Relaxed point defects in BaMoO4 (I41/a)

Each is one defect in a periodic cell, named by the atoms that it adds and removes. Nearby atoms may have rearranged, and its site needn't be the most stable one. Unless it was free, the lattice is the bulk crystal's, which may come from another functional.

Mo in place of one O atom (Ba10Mo11O39, charge -1, atomic moments summing to 0.9 μB), loosely relaxed in r2SCAN:
60
Lattice="8.4244 2.8081 -6.3783 -2.8081 8.4244 -6.3783 8.4244 2.8081 6.3783" pbc="T T T"
O 7.675 11.073 -10.096
O 6.33 8.434 -8.96
Mo 5.602 9.85 -8.13
Ba 8.328 6.994 -7.902
O 6.988 10.598 -7.091
O 6.901 4.867 -6.956
O 4.291 9.065 -6.996
O 10.04 9.068 -6.922
O 10.109 12.016 -5.822
O 9.901 6.417 -5.735
O 1.197 7.677 -5.729
O 6.914 8.145 -5.657
O 12.629 13.365 -5.726
O 4.176 6.418 -5.553
Mo 5.665 9.916 -5.61
Mo 11.242 7.045 -4.766
Ba 2.781 4.226 -4.74
Ba 8.407 4.286 -4.738
Mo -0.087 6.974 -4.737
Mo 5.561 7.175 -4.702
Ba 2.579 9.831 -4.745
Ba 8.758 9.927 -4.741
Mo 11.333 12.687 -4.738
O 4.81 8.777 -3.957
O 4.915 2.726 -3.8
O 0.58 5.622 -3.797
O 11.826 5.714 -3.769
O 6.455 5.862 -3.807
O 11.931 11.311 -3.778
O 10.638 8.342 -3.729
O 7.565 2.66 -2.756
O 3.546 5.757 -2.58
O 2.055 8.248 -2.552
O 13.392 8.299 -2.628
O 7.761 8.399 -2.566
O 2.127 2.814 -2.511
O 9.127 5.754 -2.535
O 9.111 11.41 -2.539
Ba 5.598 9.939 -1.664
Mo 2.79 1.483 -1.566
Ba 5.689 4.244 -1.642
Mo 2.849 7.018 -1.566
Mo 14.028 7.008 -1.587
Mo 8.397 7.062 -1.592
Ba 11.257 4.267 -1.515
Ba 11.298 9.807 -1.478
O 1.479 0.798 -0.594
O 4.073 2.168 -0.565
O 7.102 6.367 -0.6
O 12.665 6.522 -0.575
O 4.17 7.741 -0.624
O 9.675 7.719 -0.563
O 7.322 3.205 0.24
O 4.167 4.863 0.646
O 7.041 9.156 0.615
O 9.95 4.772 0.779
Mo 8.516 3.953 1.506
Ba 5.667 6.973 1.612
O 7.742 4.759 2.914
O 6.069 2.702 3.973
